Relaxed structures from a DFT study of interstitial H near the interface of Si3N4 on the polar faces of GaN

They can include metastable forms and reference structures, such as a clean host or a free molecule. Learned potentials proposed many of the starting structures, and made any amorphous part.

A periodic cell (Ga75H22N146Si50, net moment 1 μB), relaxed in r2SCAN:
293
Lattice="11.4786 0 0 -0.4415 11.4701 0 -0.2932 -0.2245 23.9293" pbc="T T T"
H 10.208 1.087 0.031
H 7.44 10.285 0.059
N 0.014 6.628 0.55
N 9.168 4.401 0.686
N 6.954 1.981 0.839
N 3.796 2.718 0.823
N 0.725 3.54 0.821
N 6.104 4.984 0.769
N 4.283 11.097 0.772
N 1.643 0.454 0.892
N 3.027 5.782 0.87
N 8.28 7.361 0.937
N 5.231 8.081 0.901
N 2.129 8.874 0.851
N 10.49 9.655 0.867
N 10.058 1.224 1.054
N 7.412 10.396 1.062
Ga 6.516 0.271 1.449
Ga 8.663 2.524 1.384
Ga 5.645 3.177 1.42
Ga 10.932 4.865 1.423
Ga 4.724 6.263 1.421
Ga 1.758 7.038 1.377
Ga 10.117 7.836 1.367
Ga 0.804 10.199 1.427
Ga 3.349 0.905 1.461
Ga 0.404 1.697 1.516
Ga 2.545 4.088 1.459
Ga 7.827 5.561 1.462
Ga 3.888 9.35 1.496
Ga 6.961 8.609 1.576
Ga 9.187 10.904 1.588
N 10.088 7.842 3.334
N 6.518 0.192 3.417
N 3.457 0.95 3.417
N 8.747 2.525 3.379
N 5.62 3.264 3.384
N 2.544 4.005 3.408
N 10.947 4.825 3.35
N 7.855 5.553 3.386
N 4.793 6.317 3.39
N 1.672 7.092 3.364
N 3.889 9.368 3.417
N 0.791 10.127 3.402
N 0.356 1.751 3.46
N 6.975 8.609 3.482
N 9.19 10.903 3.495
Ga 1.678 0.447 4.043
Ga 6.97 1.996 4.002
Ga 3.872 2.739 4.041
Ga 0.791 3.527 4.049
Ga 9.188 4.285 4.025
Ga 6.081 5.031 4.028
Ga 3.005 5.806 3.988
Ga -0.07 6.595 4.029
Ga 8.33 7.336 4.032
Ga 2.106 8.863 4.037
Ga 10.066 1.25 4.062
Ga 5.203 8.081 4.068
Ga 10.529 9.62 4.057
Ga 7.405 10.413 4.082
Ga 4.327 11.161 4.067
N 1.68 0.453 6.005
N 10.078 1.23 6.016
N 6.982 1.986 5.967
N 3.883 2.745 5.992
N 0.798 3.521 5.995
N 9.203 4.287 5.97
N 6.102 5.035 5.971
N 3.009 5.804 5.954
N -0.078 6.582 5.976
N 8.33 7.348 5.973
N 5.211 8.095 6.001
N 2.12 8.875 5.986
N 10.527 9.638 5.999
N 7.426 10.411 6.017
N 4.327 11.161 6.012
Ga 6.535 0.211 6.633
Ga 3.437 0.968 6.646
Ga 8.742 2.5 6.611
Ga 5.653 3.249 6.608
Ga 2.567 4.029 6.623
Ga 10.968 4.795 6.621
Ga 7.867 5.559 6.582
Ga 4.769 6.301 6.607
Ga 1.702 7.085 6.602
Ga 10.091 7.868 6.63
Ga 6.986 8.617 6.602
Ga 3.884 9.373 6.623
Ga 9.202 10.909 6.638
Ga 0.372 1.736 6.654
Ga 0.806 10.148 6.659
N 7.871 5.571 8.514
N 1.712 7.088 8.541
N 6.991 8.624 8.539
N 6.536 0.197 8.586
N 3.441 0.971 8.597
N 0.387 1.731 8.622
N 8.749 2.503 8.56
N 5.656 3.243 8.556
N 2.573 4.022 8.576
N 10.988 4.794 8.566
N 4.782 6.292 8.552
N 10.104 7.902 8.573
N 3.889 9.36 8.56
N 0.817 10.15 8.622
N 9.209 10.909 8.594
Ga 9.197 4.308 9.138
Ga 8.329 7.354 9.137
Ga 5.229 8.084 9.149
Ga 10.08 1.231 9.206
Ga 6.983 1.984 9.199
Ga 3.892 2.754 9.232
Ga 6.122 5.021 9.165
Ga 3.01 5.804 9.206
Ga -0.055 6.603 9.153
Ga 2.135 8.856 9.23
Ga 7.437 10.398 9.198
Ga 4.309 11.142 9.193
Ga 1.705 0.448 9.305
Ga 0.83 3.517 9.259
Ga 10.542 9.681 9.298
N 8.349 7.38 11.048
N 10.063 1.248 11.142
N 9.198 4.35 11.057
N 6.144 4.988 11.111
N 3.01 5.805 11.147
N -0.054 6.638 11.068
N 5.251 8.052 11.08
N 4.274 11.095 11.126
N 6.99 1.964 11.16
N 3.897 2.76 11.183
N 2.155 8.827 11.178
N 7.432 10.397 11.16
N 1.721 0.435 11.288
N 0.831 3.532 11.253
N 10.559 9.746 11.325
Ga 6.479 0.156 11.712
Ga 8.771 2.572 11.686
Ga 10.961 4.871 11.657
Ga 7.871 5.627 11.723
Ga 4.801 6.258 11.701
Ga 10.098 7.901 11.735
Ga 7.004 8.592 11.704
Ga 5.671 3.223 11.777
Ga 1.682 7.05 11.817
Ga 3.936 9.283 11.757
Ga 3.496 0.969 11.879
Ga 0.348 1.717 11.861
Ga 2.609 4.058 11.927
Ga 9.129 11.003 11.869
Ga 0.94 10.1 12
H 0.183 1.54 13.397
N 6.113 -0.011 13.541
H 3.807 1.14 13.456
N 8.934 2.963 13.531
N 10.8 5.199 13.588
N 8.09 5.782 13.638
N 5.037 6.108 13.589
N 10.015 7.819 13.629
N 7.004 8.291 13.592
N 1.419 7.114 13.74
N 4.087 8.671 13.738
N 2.974 4.29 13.792
N 9.033 -0.009 13.909
N 5.601 3.141 13.856
N 1.635 9.799 13.912
H -0.003 4.538 14
H 6.576 3.388 14.07
Si 9.154 4.574 14.079
Si 8.418 7.424 14.145
H 4.282 9.61 14.12
Si 5.521 7.611 14.188
Si 4.583 4.657 14.341
Si -0.203 6.834 14.26
H 0.482 2.69 14.421
H 9.344 10.967 14.446
Si 2.416 8.316 14.468
Si 5.612 1.33 14.556
Si 6.973 11.17 14.605
Si 8.844 1.714 14.675
N 0.587 3.404 15.148
Si 0.967 10.595 15.188
N 7.274 1.372 15.26
Si 2.207 3.92 15.263
N 1.587 0.806 15.419
N 10.731 10.632 15.554
N 9.212 4.314 15.745
N 10.135 1.835 15.829
N 3.41 2.759 15.833
N 8.486 7.86 15.849
N 4.68 0.467 15.889
N 5.713 7.65 15.898
N 6.609 10.176 15.918
N -0.368 6.785 16.007
Si -0.051 0.803 16.138
N 4.748 4.856 16.065
Si 3.055 1.192 16.242
Si 10.636 3.456 16.153
N 2.829 8.032 16.16
H 9.062 5.109 16.353
N 1.984 5.26 16.4
Si 7.055 8.589 16.43
N 1.321 10.035 16.841
Si 9.825 7.583 16.882
Si 4.4 7.938 16.895
Si 5.288 10.874 16.904
H 6.46 2.059 17.041
Si 4.591 3.364 16.954
Si 0.525 5.757 17.145
Si 3.489 5.412 17.185
Si -0.342 10.197 17.192
N 4.26 9.588 17.512
N 11.091 4.227 17.586
Si 2.526 9.172 17.577
N 5.745 2.384 17.698
N -0.108 0.33 17.839
H 6.817 6.072 17.846
N 2.605 1.379 17.88
N 10.339 8.93 17.886
N 6.858 0.133 18.15
N 9.408 6.448 18.084
N 4.093 6.712 18.098
N 7.093 8.771 18.139
N 3.566 4.026 18.179
H 2.079 0.634 18.31
H 8.703 2.212 18.402
N 0.616 6.751 18.584
Si 7.936 6.022 18.8
Si 7.383 10.373 18.845
N 9.584 2.232 18.91
Si 2.735 2.757 18.887
Si 10.047 3.914 18.997
Si 5.926 1.297 19.138
Si 10.36 0.73 19.159
N 8.357 4.458 19.343
N 2.115 8.861 19.313
Si 10.577 6.521 19.371
N 9.005 10.706 19.38
Si 10.133 9.328 19.587
Si 6.515 8.146 19.709
Si 4.29 6.296 19.823
N 5.01 -0.064 19.941
N 1.386 3.093 19.91
Si 1.613 7.284 19.933
N 3.875 2.286 20.063
N 10.932 4.971 20.056
N 5.435 4.917 20.174
N 2.581 5.887 20.274
N 7.512 6.89 20.254
N 9.91 7.808 20.292
N 4.909 7.945 20.267
N 6.668 9.772 20.296
N 2.18 0.335 20.446
N 6.426 2.49 20.371
Si 7.114 4.068 20.436
Si 1.143 4.676 20.602
N -0.017 9.925 20.558
Si 1.731 10.083 20.551
Si 3.805 0.739 20.775
N 11.038 1.059 20.75
Si 4.908 3.374 20.751
Si 4.797 9.753 20.79
Si 1.177 1.645 20.918
H -0.37 10.765 21.021
Si 8.712 7.416 21.466
H 0.15 8.227 21.519
N 0.698 7.367 21.556
N 3.147 9.893 21.656
Si 7.265 10.135 21.891
N 8.38 0.349 21.987
Si 9.893 1.283 22.043
H 7.583 0.967 22.17
N 7.338 4.326 22.178
N 0.755 4.807 22.317
N 8.23 8.803 22.315
N 4.489 3.64 22.4
N 9.539 6.043 22.356
N 5.543 10.178 22.39
N 4.075 0.948 22.456
N 1.645 2.275 22.472
N 10.081 3.019 22.461
H 5.455 6.128 22.574
Si -0.17 6.229 22.65
Si 8.942 4.399 22.833
Si 5.757 4.73 22.947
Si 4.054 10.838 22.949
Si 3.397 2.402 23.028
Si 0.35 3.307 23.019
H 4.983 7.91 23.811
H 1.882 8.654 23.758
H 10.067 9.48 23.781
H 7.94 7.283 23.855

A periodic cell (Ga75H22N146Si50, net moment 1 μB), relaxed in r2SCAN:
293
Lattice="11.4786 0 0 -0.4415 11.4701 0 -0.2932 -0.2245 23.9293" pbc="T T T"
H 7.348 10.33 0.052
N 0.013 6.63 0.548
N 9.163 4.411 0.69
N 6.934 1.992 0.838
N 3.794 2.722 0.826
N 0.737 3.551 0.83
N 6.103 4.991 0.767
N 2.13 8.877 0.849
N 10.494 9.661 0.848
N 4.283 11.101 0.777
N 1.651 0.456 0.893
N 3.029 5.788 0.869
N 8.28 7.372 0.932
N 5.232 8.088 0.898
N 10.047 1.273 1.114
N 7.398 10.41 1.056
Ga 8.638 2.554 1.354
Ga 5.635 3.19 1.425
Ga 10.932 4.867 1.423
Ga 4.725 6.271 1.418
Ga 1.758 7.042 1.375
Ga 10.116 7.843 1.361
Ga 0.806 10.203 1.422
Ga 6.508 0.285 1.46
Ga 3.353 0.909 1.466
Ga 0.407 1.703 1.488
Ga 2.549 4.096 1.462
Ga 7.824 5.576 1.458
Ga 3.887 9.353 1.497
Ga 9.185 10.924 1.522
Ga 6.962 8.62 1.57
N 10.947 4.831 3.349
N 10.088 7.847 3.328
N 6.514 0.2 3.422
N 3.458 0.955 3.42
N 0.357 1.754 3.446
N 8.744 2.53 3.368
N 5.618 3.273 3.387
N 2.545 4.012 3.41
N 7.854 5.56 3.383
N 4.793 6.324 3.388
N 1.673 7.097 3.362
N 3.888 9.373 3.418
N 0.791 10.131 3.397
N 6.976 8.616 3.476
N 9.189 10.909 3.454
Ga 1.677 0.45 4.036
Ga 10.065 1.251 4.043
Ga 6.966 2.003 4
Ga 3.871 2.744 4.045
Ga 0.79 3.531 4.043
Ga 9.189 4.292 4.018
Ga 6.081 5.039 4.029
Ga 3.006 5.813 3.989
Ga -0.07 6.601 4.026
Ga 8.33 7.343 4.027
Ga 2.104 8.867 4.036
Ga 10.525 9.629 4.04
Ga 5.204 8.087 4.066
Ga 7.41 10.421 4.068
Ga 4.325 11.164 4.071
N 1.679 0.458 6
N 10.078 1.232 6.002
N 6.982 1.991 5.964
N 3.883 2.749 5.994
N 0.798 3.524 5.989
N 9.203 4.29 5.964
N 6.101 5.04 5.97
N 3.009 5.809 5.954
N -0.079 6.586 5.974
N 8.33 7.352 5.969
N 5.211 8.1 6
N 2.119 8.879 5.984
N 10.524 9.644 5.986
N 7.428 10.416 6.006
N 4.326 11.165 6.014
Ga 6.537 0.214 6.629
Ga 3.436 0.972 6.645
Ga 0.369 1.738 6.648
Ga 8.744 2.503 6.606
Ga 5.653 3.254 6.608
Ga 2.566 4.033 6.621
Ga 10.967 4.799 6.616
Ga 7.867 5.564 6.579
Ga 4.77 6.306 6.607
Ga 1.701 7.089 6.601
Ga 10.09 7.875 6.625
Ga 6.987 8.623 6.598
Ga 3.883 9.376 6.623
Ga 9.202 10.914 6.632
Ga 0.804 10.152 6.653
N 7.871 5.573 8.512
N 1.712 7.091 8.541
N 6.991 8.628 8.536
N 6.537 0.199 8.583
N 3.441 0.973 8.596
N 0.386 1.734 8.618
N 8.749 2.505 8.556
N 5.657 3.245 8.556
N 2.572 4.025 8.575
N 10.987 4.796 8.562
N 4.782 6.295 8.553
N 10.103 7.905 8.569
N 3.888 9.362 8.56
N 0.815 10.153 8.617
N 9.209 10.912 8.589
Ga 9.197 4.309 9.136
Ga 8.329 7.358 9.136
Ga 5.229 8.087 9.149
Ga 10.08 1.233 9.204
Ga 6.984 1.986 9.197
Ga 3.892 2.756 9.231
Ga 6.122 5.024 9.165
Ga 3.009 5.806 9.206
Ga -0.057 6.606 9.151
Ga 2.133 8.859 9.23
Ga 7.438 10.401 9.197
Ga 4.309 11.144 9.192
Ga 1.703 0.449 9.302
Ga 0.829 3.52 9.256
Ga 10.541 9.683 9.297
N 8.349 7.381 11.046
N 10.063 1.248 11.14
N 9.198 4.351 11.056
N 6.144 4.99 11.111
N 3.01 5.807 11.147
N -0.054 6.639 11.067
N 5.251 8.053 11.08
N 4.275 11.096 11.125
N 6.991 1.964 11.159
N 3.897 2.761 11.182
N 2.154 8.829 11.179
N 7.432 10.398 11.159
N 1.72 0.435 11.285
N 0.831 3.533 11.251
N 10.558 9.747 11.325
Ga 6.479 0.157 11.713
Ga 8.771 2.572 11.687
Ga 10.961 4.872 11.656
Ga 7.871 5.628 11.723
Ga 4.801 6.259 11.702
Ga 10.098 7.902 11.736
Ga 7.004 8.594 11.706
Ga 5.671 3.223 11.777
Ga 1.681 7.052 11.818
Ga 3.936 9.284 11.757
Ga 3.495 0.97 11.877
Ga 0.348 1.718 11.86
Ga 2.609 4.059 11.927
Ga 9.129 11.005 11.87
Ga 0.939 10.102 12.003
H 0.186 1.539 13.396
N 6.114 -0.012 13.543
H 3.799 1.136 13.455
N 8.936 2.961 13.533
N 10.8 5.198 13.587
N 8.091 5.781 13.638
N 5.036 6.108 13.591
N 10.014 7.819 13.631
N 7.004 8.291 13.594
N 1.418 7.113 13.741
N 4.085 8.671 13.741
N 2.975 4.288 13.793
N 9.034 -0.011 13.911
N 5.601 3.139 13.857
N 1.628 9.798 13.92
H -0.003 4.537 13.998
H 6.576 3.385 14.07
Si 9.154 4.573 14.079
Si 8.417 7.423 14.148
H 4.279 9.611 14.123
Si 5.519 7.611 14.191
Si 4.584 4.655 14.342
Si -0.203 6.833 14.262
H 0.482 2.684 14.424
H 9.344 10.964 14.449
Si 2.414 8.316 14.471
Si 5.614 1.328 14.56
Si 6.974 11.168 14.608
Si 8.846 1.713 14.678
N 0.587 3.402 15.146
Si 0.958 10.591 15.198
N 7.275 1.369 15.264
Si 2.207 3.916 15.263
N 1.58 0.802 15.43
N 10.724 10.629 15.571
N 9.214 4.313 15.745
N 10.134 1.833 15.835
N 3.408 2.753 15.834
N 4.68 0.463 15.891
N 5.713 7.649 15.901
N 8.486 7.858 15.853
N 6.609 10.173 15.922
N -0.367 6.784 16.009
N 4.747 4.851 16.067
Si -0.056 0.799 16.157
Si 3.053 1.186 16.245
Si 10.638 3.454 16.152
N 2.827 8.029 16.164
H 9.066 5.109 16.353
N 1.984 5.256 16.401
Si 7.055 8.587 16.436
N 1.318 10.029 16.85
Si 9.825 7.58 16.886
Si 4.398 7.934 16.898
Si 5.288 10.869 16.909
H 6.461 2.055 17.047
Si 4.59 3.358 16.956
Si 0.526 5.752 17.146
Si 3.488 5.407 17.188
Si -0.345 10.194 17.208
N 4.259 9.584 17.516
N 11.092 4.222 17.587
Si 2.525 9.168 17.583
N 5.744 2.378 17.702
H 6.818 6.064 17.843
N -0.111 0.327 17.86
N 2.607 1.371 17.884
N 10.337 8.924 17.897
N 9.409 6.441 18.086
N 4.094 6.706 18.101
N 7.092 8.768 18.146
N 6.855 0.127 18.157
N 3.564 4.019 18.18
H 2.075 0.628 18.311
H 8.713 2.2 18.392
N 0.618 6.743 18.588
Si 7.935 6.012 18.798
N 9.585 2.226 18.914
Si 2.738 2.747 18.892
Si 7.382 10.369 18.856
Si 10.048 3.904 18.997
Si 5.919 1.29 19.143
Si 10.357 0.729 19.188
N 8.358 4.449 19.341
N 2.116 8.854 19.32
Si 10.578 6.511 19.373
N 9.004 10.7 19.393
Si 10.131 9.319 19.599
Si 6.52 8.14 19.717
Si 4.294 6.287 19.826
N 5.011 -0.076 19.95
N 1.392 3.082 19.918
Si 1.615 7.275 19.936
N 3.888 2.272 20.058
N 10.933 4.959 20.057
N 5.44 4.904 20.174
N 2.583 5.878 20.276
N 7.513 6.878 20.253
N 9.912 7.795 20.298
N 4.913 7.936 20.272
N 6.675 9.766 20.311
N 6.433 2.475 20.378
Si 7.12 4.055 20.436
N 2.178 0.329 20.453
Si 1.145 4.666 20.602
N -0.019 9.919 20.569
Si 1.73 10.076 20.559
Si 3.804 0.729 20.78
N 11.026 1.059 20.779
Si 4.914 3.362 20.755
Si 4.801 9.744 20.8
Si 1.168 1.637 20.928
H -0.367 10.772 21.012
Si 8.713 7.392 21.469
H 0.153 8.219 21.524
N 0.7 7.358 21.559
N 3.148 9.888 21.664
Si 7.278 10.114 21.914
N 8.409 0.312 22.065
H 7.606 0.949 22.066
Si 9.926 1.216 22.148
N 7.346 4.308 22.18
N 0.754 4.798 22.317
N 8.231 8.771 22.326
N 4.491 3.634 22.401
N 9.544 6.014 22.352
N 5.545 10.165 22.401
N 4.076 0.944 22.46
N 1.646 2.268 22.481
N 10.092 2.966 22.526
H 5.468 6.121 22.565
Si -0.168 6.22 22.65
Si 8.951 4.369 22.837
Si 5.763 4.724 22.944
Si 3.398 2.398 23.032
Si 0.357 3.304 23.031
Si 4.057 10.835 22.955
H 10.736 0.509 23.175
H 4.982 7.919 23.808
H 1.886 8.657 23.756
H 10.087 9.469 23.76
H 7.939 7.303 23.85

A periodic cell (Ga75H22N146Si50, charge -1), relaxed in r2SCAN:
293
Lattice="11.4786 0 0 -0.4415 11.4701 0 -0.2932 -0.2245 23.9293" pbc="T T T"
H 7.497 10.272 0.066
N 0.055 6.648 0.577
N 6.174 4.981 0.748
N 3.865 2.746 0.802
N 9.244 4.428 0.776
N 2.169 8.887 0.844
N 4.31 11.118 0.769
N 1.679 0.467 0.881
N 7.015 1.982 0.852
N 0.808 3.577 0.869
N 3.079 5.799 0.882
N 5.276 8.096 0.889
N 10.526 9.667 0.862
N 10.099 1.239 0.969
N 8.321 7.373 0.957
N 7.449 10.405 1.066
Ga 6.545 0.275 1.437
Ga 3.388 0.936 1.432
Ga 8.72 2.542 1.395
Ga 5.704 3.192 1.404
Ga 4.792 6.263 1.382
Ga 1.807 7.054 1.376
Ga 10.155 7.849 1.377
Ga 0.843 10.212 1.412
Ga 0.434 1.717 1.472
Ga 2.618 4.101 1.466
Ga 11.006 4.89 1.467
Ga 7.866 5.576 1.482
Ga 3.928 9.364 1.481
Ga 7 8.62 1.578
Ga 9.227 10.93 1.563
N 10.121 7.854 3.346
N 6.548 0.2 3.412
N 3.487 0.965 3.401
N 0.379 1.761 3.432
N 8.789 2.532 3.385
N 5.661 3.273 3.379
N 2.589 4.015 3.417
N 10.992 4.84 3.387
N 7.889 5.565 3.407
N 4.835 6.326 3.374
N 1.708 7.104 3.366
N 3.922 9.377 3.409
N 0.822 10.138 3.392
N 7.008 8.62 3.486
N 9.224 10.922 3.477
Ga 1.706 0.461 4.019
Ga 7.004 2.003 3.992
Ga 3.914 2.746 4.036
Ga 0.832 3.531 4.043
Ga 9.225 4.295 4.03
Ga 6.113 5.04 4.027
Ga 3.047 5.819 3.978
Ga -0.032 6.612 4.041
Ga 8.362 7.348 4.037
Ga 2.138 8.876 4.028
Ga 10.559 9.636 4.048
Ga 10.102 1.26 4.062
Ga 5.234 8.088 4.058
Ga 7.439 10.426 4.071
Ga 4.354 11.172 4.052
N 3.033 5.814 5.95
N 1.701 0.462 5.99
N 10.102 1.236 6.015
N 7.006 1.992 5.962
N 3.908 2.751 5.989
N 0.823 3.525 5.992
N 9.225 4.293 5.976
N 6.122 5.041 5.972
N -0.056 6.592 5.986
N 8.352 7.356 5.979
N 5.232 8.102 5.996
N 2.141 8.884 5.979
N 10.546 9.648 5.992
N 7.449 10.419 6.01
N 4.348 11.169 6.002
Ga 6.556 0.217 6.625
Ga 3.457 0.974 6.635
Ga 8.763 2.505 6.61
Ga 5.676 3.254 6.605
Ga 2.591 4.036 6.616
Ga 10.992 4.8 6.618
Ga 7.887 5.566 6.581
Ga 4.79 6.308 6.604
Ga 1.724 7.093 6.599
Ga 10.111 7.879 6.632
Ga 7.006 8.626 6.598
Ga 3.904 9.381 6.615
Ga 0.826 10.157 6.648
Ga 9.222 10.916 6.637
Ga 0.394 1.742 6.65
N 7.88 5.574 8.514
N 4.791 6.295 8.549
N 1.72 7.092 8.538
N 7 8.63 8.536
N 6.546 0.2 8.579
N 3.452 0.974 8.586
N 0.396 1.736 8.617
N 8.759 2.505 8.559
N 5.668 3.245 8.552
N 2.583 4.026 8.571
N 10.997 4.797 8.564
N 10.111 7.907 8.574
N 3.897 9.364 8.552
N 0.824 10.153 8.611
N 9.218 10.912 8.592
Ga 9.207 4.31 9.138
Ga 8.336 7.358 9.139
Ga 5.236 8.089 9.143
Ga 10.09 1.233 9.205
Ga 6.991 1.986 9.198
Ga 3.902 2.756 9.227
Ga 6.13 5.024 9.164
Ga 3.016 5.809 9.203
Ga -0.049 6.606 9.153
Ga 2.142 8.859 9.224
Ga 7.445 10.402 9.2
Ga 4.318 11.146 9.188
Ga 1.714 0.45 9.293
Ga 0.839 3.522 9.257
Ga 10.55 9.684 9.3
N 8.342 7.377 11.048
N 10.063 1.245 11.139
N 9.195 4.348 11.055
N 6.141 4.987 11.109
N 3.003 5.811 11.141
N -0.065 6.637 11.067
N 5.248 8.054 11.071
N 4.274 11.096 11.118
N 6.989 1.964 11.157
N 3.897 2.76 11.174
N 0.827 3.533 11.25
N 2.15 8.825 11.168
N 7.428 10.397 11.161
N 1.717 0.433 11.263
N 10.554 9.744 11.323
Ga 6.475 0.159 11.718
Ga 8.771 2.569 11.686
Ga 10.955 4.871 11.664
Ga 7.867 5.623 11.728
Ga 4.797 6.261 11.694
Ga 10.086 7.901 11.745
Ga 6.998 8.591 11.707
Ga 5.667 3.221 11.78
Ga 1.666 7.051 11.82
Ga 3.931 9.284 11.75
Ga 3.486 0.967 11.875
Ga 0.351 1.712 11.853
Ga 2.607 4.06 11.921
Ga 9.125 11.002 11.877
Ga 0.936 10.103 11.992
H 3.727 1.12 13.441
H 0.202 1.514 13.386
N 6.109 0.008 13.547
N 8.936 2.951 13.529
N 10.776 5.2 13.59
N 8.069 5.763 13.645
N 5.027 6.114 13.576
N 9.974 7.818 13.636
N 6.983 8.285 13.59
N 1.372 7.123 13.737
N 4.065 8.675 13.719
N 2.964 4.308 13.777
N 9.026 -0.021 13.905
N 5.594 3.142 13.861
N 1.612 9.807 13.883
H -0.021 4.542 14.004
H 6.567 3.398 14.071
Si 9.14 4.561 14.089
H 4.25 9.611 14.114
Si 8.383 7.409 14.161
Si 5.494 7.617 14.187
Si 4.568 4.67 14.336
Si -0.247 6.837 14.279
H 0.49 2.667 14.408
Si 2.384 8.323 14.45
H 9.341 10.954 14.446
Si 5.631 1.341 14.585
Si 6.967 11.161 14.613
Si 8.854 1.703 14.676
N 0.582 3.403 15.112
Si 2.192 3.937 15.249
Si 0.936 10.571 15.176
N 7.288 1.366 15.274
N 1.572 0.776 15.436
N 10.695 10.611 15.526
N 10.156 1.818 15.817
N 3.386 2.76 15.801
N 9.207 4.277 15.752
N 4.667 0.473 15.877
N 5.669 7.653 15.894
N 8.425 7.81 15.868
N 6.59 10.163 15.919
N -0.447 6.767 16.021
Si 10.656 3.443 16.142
N 4.717 4.875 16.053
N 2.793 8.043 16.119
Si -0.058 0.762 16.151
Si 3.04 1.2 16.242
H 9.02 5.044 16.388
N 1.956 5.295 16.361
Si 7.013 8.57 16.454
N 1.253 9.959 16.803
Si 4.556 3.381 16.934
Si 9.716 7.492 16.947
Si 4.345 7.948 16.874
Si 5.259 10.869 16.903
H 6.451 2.094 17.051
Si 0.506 5.783 17.137
Si 3.45 5.435 17.176
Si -0.405 10.115 17.156
N 4.207 9.599 17.482
N -0.347 4.237 17.558
Si 2.483 9.167 17.576
N 5.697 2.388 17.672
N -0.098 0.244 17.83
N 2.585 1.386 17.883
N 10.233 8.896 17.888
H 6.756 5.833 17.994
H 8.891 2.187 18.119
N 3.504 4.03 18.127
N 3.983 6.766 18.077
N 6.792 0.121 18.151
N 9.282 6.346 18.158
N 7.05 8.758 18.157
H 2.035 0.649 18.297
N 0.524 6.806 18.561
N 9.704 2.203 18.729
Si 2.766 2.76 18.908
Si 7.337 10.372 18.853
Si 10.122 3.906 18.965
Si 7.827 5.787 19.001
Si 10.394 0.701 19.137
Si 5.812 1.291 19.123
N 2.048 8.908 19.315
Si 10.508 6.497 19.378
N 8.971 10.725 19.386
N 8.465 4.282 19.487
Si 10.084 9.328 19.597
Si 6.5 8.118 19.742
Si 4.18 6.348 19.821
N 4.939 -0.117 19.926
Si 1.505 7.346 19.926
N 4.019 2.296 19.984
N 1.455 3.123 19.961
N 10.982 4.963 20.053
N 5.21 5.082 20.133
N 2.464 5.964 20.247
N 4.861 7.996 20.246
N 6.434 2.416 20.323
N 7.477 6.856 20.335
N 9.88 7.806 20.306
N 6.678 9.765 20.321
N 2.155 0.394 20.48
Si 5.063 3.516 20.629
Si 1.181 4.726 20.612
N -0.066 9.983 20.555
Si 1.7 10.133 20.573
Si 7.868 3.19 20.73
Si 3.807 0.784 20.766
N 10.962 1.17 20.766
Si 4.768 9.745 20.791
Si 1.142 1.696 20.962
H -0.452 10.787 21.053
Si 8.69 7.403 21.495
Si 9.498 1.75 21.593
N 0.654 7.438 21.587
H 0.083 8.281 21.571
N 3.106 9.896 21.688
Si 7.28 10.134 21.916
N 8.468 0.318 22.173
N 7.495 4.079 22.261
N 0.801 4.861 22.339
N 4.095 0.961 22.445
N 4.636 3.622 22.352
N 9.56 6.052 22.405
N 8.221 8.785 22.355
N 5.534 10.175 22.394
N 1.698 2.318 22.5
H 5.782 6.097 22.546
H 7.681 0.828 22.599
N 10.211 3.046 22.611
Si -0.149 6.262 22.668
Si 9.043 4.408 22.936
Si 5.918 4.668 22.891
Si 4.048 10.847 22.935
Si 3.497 2.451 22.992
Si 0.437 3.358 23.065
H 1.922 8.667 23.75
H 5.043 7.942 23.8
H 10.089 9.475 23.776
H 9.762 0.895 23.887
H 7.974 7.301 23.875
